Relaxed surfaces of MgY2Au6 (I4/mmm)

Miller indices refer to the conventional cell with roughly a = 3.7 Å, c = 26.7 Å. A slab's termination, or an adsorbate's site, needn't be the most stable one. Unless it was free, the lattice is the bulk crystal's, which may come from another functional.

A (110) slab (24 Au, 4 Mg and 8 Y atoms), relaxed in r2SCAN:
36
Lattice="5.1734 0 0 -2.5867 13.4074 0 0 0 23.0601" pbc="T T F"
Y 2.59 4.43 7.532
Y -0.003 8.978 7.532
Au 0 5.937 7.61
Au 2.586 7.471 7.61
Au 2.588 1.384 7.726
Au -0.001 12.023 7.726
Au 0.003 2.869 7.751
Au 2.584 10.538 7.751
Mg 0 0 7.906
Mg 2.587 0 10.232
Au 2.594 2.955 10.186
Y 0.005 4.453 10.222
Au 2.589 5.931 10.185
Au -0.002 7.476 10.185
Y 2.581 8.955 10.222
Au -0.007 10.452 10.186
Au 0.003 1.393 10.39
Au 2.584 12.014 10.39
Au 2.589 1.393 12.67
Au -0.003 12.014 12.67
Mg 0 0 12.829
Y 2.592 4.453 12.838
Y -0.005 8.955 12.838
Au 0.007 2.955 12.874
Au 0.002 5.931 12.875
Au 2.585 7.476 12.875
Au 2.58 10.452 12.874
Mg 2.587 0 15.154
Au 0.001 1.384 15.334
Au 2.59 2.869 15.309
Au -0.003 10.538 15.309
Au 2.586 12.023 15.334
Au 2.587 5.937 15.45
Au 0 7.471 15.45
Y 0.003 4.43 15.528
Y 2.584 8.978 15.528

A (112) slab (30 Au, 5 Mg and 10 Y atoms), relaxed in r2SCAN:
45
Lattice="5.1734 0 0 0 13.6546 0 0 0 27.7109" pbc="T T F"
Au 0 6.89 7.821
Y 2.587 8.422 7.945
Au 0 9.897 8.362
Au 2.587 11.292 8.648
Mg 0 12.625 9.028
Au 2.587 0.344 9.144
Au 0 1.77 9.358
Y 2.587 3.328 9.44
Au 0 4.762 9.675
Au 2.587 6.31 10.008
Y 0 7.775 10.489
Au 2.587 9.281 10.786
Au 0 10.779 11.223
Mg 2.587 12.155 11.434
Au 0 13.513 11.698
Au 2.587 1.4 11.835
Y 0 2.916 12.06
Au 2.587 4.38 12.286
Au 0 5.85 12.775
Y 2.587 7.304 13.051
Au 0 8.803 13.344
Au 2.587 10.302 13.603
Mg 0 11.695 13.855
Au 2.587 13.087 14.108
Au 0 0.931 14.367
Y 2.587 2.431 14.659
Au 0 3.885 14.936
Au 2.587 5.354 15.425
Y 0 6.819 15.651
Au 2.587 8.334 15.876
Au 0 9.876 16.013
Mg 2.587 11.234 16.277
Au 0 12.61 16.488
Au 2.587 0.453 16.924
Y 0 1.96 17.222
Au 2.587 3.424 17.703
Au 0 4.972 18.036
Y 2.587 6.407 18.271
Au 0 7.965 18.353
Au 2.587 9.39 18.567
Mg 0 10.764 18.683
Au 2.587 12.097 19.063
Au 0 13.492 19.348
Y 2.587 1.313 19.766
Au 0 2.845 19.89

A (114) slab (60 Au, 10 Mg and 20 Y atoms), relaxed in r2SCAN:
90
Lattice="5.1734 0 0 0 28.7418 0 0 0 27.3664" pbc="T T F"
Mg 0 0.06 8.145
Au 0 7.871 8.076
Au 2.587 22.279 8.115
Au 2.587 1.191 8.294
Y 2.587 9.361 8.441
Au 0 15.75 8.44
Y 0 23.753 8.437
Au 0 2.675 8.718
Au 2.587 17.039 8.764
Y 2.587 4.096 9.093
Au 0 10.765 9.087
Y 0 18.547 9.14
Au 2.587 25.144 9.132
Au 0 26.484 9.519
Au 0 5.485 9.606
Au 2.587 19.92 9.645
Au 2.587 12.06 9.654
Au 2.587 6.945 10.121
Mg 0 13.362 10.209
Au 0 21.37 10.162
Mg 2.587 27.733 10.214
Au 2.587 14.686 10.464
Au 0 0.245 10.844
Y 0 8.324 10.843
Y 2.587 22.733 10.903
Au 2.587 1.757 11.138
Au 0 16.118 11.207
Au 2.587 9.728 11.395
Au 0 24.169 11.372
Y 0 3.218 11.622
Y 2.587 17.596 11.612
Au 2.587 4.636 12.053
Au 0 11.177 12.063
Au 0 19.015 12.103
Au 2.587 25.563 12.109
Mg 2.587 12.491 12.458
Mg 0 26.808 12.547
Au 0 6.007 12.748
Au 2.587 20.396 12.782
Au 0 13.808 13.01
Au 2.587 28.198 13.026
Y 2.587 7.384 13.272
Y 0 21.793 13.278
Au 2.587 15.198 13.448
Au 0 0.861 13.588
Au 0 8.854 13.778
Au 2.587 23.258 13.919
Y 2.587 2.33 14.095
Y 0 16.664 14.088
Au 2.587 10.259 14.341
Au 0 24.649 14.357
Au 0 3.708 14.618
Au 2.587 18.06 14.584
Mg 0 11.649 14.819
Mg 2.587 25.965 14.908
Au 2.587 5.079 15.314
Au 2.587 12.894 15.257
Au 0 19.442 15.263
Au 0 27.28 15.304
Y 0 6.497 15.744
Y 2.587 20.86 15.754
Au 0 14.288 15.995
Au 2.587 28.729 15.971
Au 2.587 7.958 16.228
Au 0 22.338 16.16
Y 0 1.391 16.523
Au 0 9.47 16.522
Y 2.587 15.723 16.463
Au 2.587 23.77 16.903
Au 2.587 2.77 17.246
Mg 2.587 10.724 17.152
Au 0 17.087 17.205
Mg 0 25.095 17.158
Au 2.587 18.537 17.721
Au 2.587 26.396 17.713
Au 0 4.23 17.761
Au 0 11.973 17.847
Au 2.587 13.313 18.234
Y 0 19.91 18.226
Y 2.587 5.619 18.273
Au 0 27.691 18.279
Au 0 7.039 18.648
Au 2.587 21.417 18.603
Y 2.587 0.354 18.926
Y 0 14.704 18.929
Au 0 22.707 18.927
Au 2.587 8.524 19.072
Mg 0 9.655 19.221
Au 0 1.844 19.291
Au 2.587 16.177 19.252

A (116) slab (30 Au, 5 Mg and 10 Y atoms), relaxed in r2SCAN:
45
Lattice="5.1734 0 0 0 15.4912 0 0 0 25.8777" pbc="T T F"
Au 0 2.47 7.83
Au 0 7.725 7.875
Au 0 12.905 8.249
Y 2.587 3.895 8.389
Y 2.587 9.137 8.427
Mg 2.587 14.172 8.776
Au 0 5.175 9.032
Au 0 15.485 9.072
Au 0 10.357 9.291
Au 2.587 1.248 9.823
Au 2.587 6.504 9.797
Au 2.587 11.691 9.985
Y 0 2.572 10.658
Y 0 7.722 10.707
Mg 0 12.869 10.882
Au 2.587 3.901 11.359
Au 2.587 9.091 11.379
Au 2.587 14.055 11.553
Au 0 15.4 12.117
Au 0 5.161 12.234
Au 0 10.389 12.24
Y 2.587 1.253 12.901
Mg 2.587 11.604 12.939
Y 2.587 6.464 12.976
Au 0 2.556 13.644
Au 0 12.819 13.638
Au 0 7.807 13.761
Au 2.587 9.153 14.324
Au 2.587 3.816 14.519
Au 2.587 14.117 14.499
Mg 0 10.339 14.995
Y 0 5.145 15.22
Y 0 15.486 15.171
Au 2.587 11.517 15.893
Au 2.587 1.213 16.081
Au 2.587 6.469 16.055
Au 0 12.851 16.587
Au 0 2.542 16.846
Au 0 7.722 16.806
Mg 2.587 9.035 17.102
Y 2.587 3.822 17.489
Y 2.587 14.071 17.451
Au 0 10.303 17.629
Au 0 5.247 18.048
Au 0 15.483 18.002
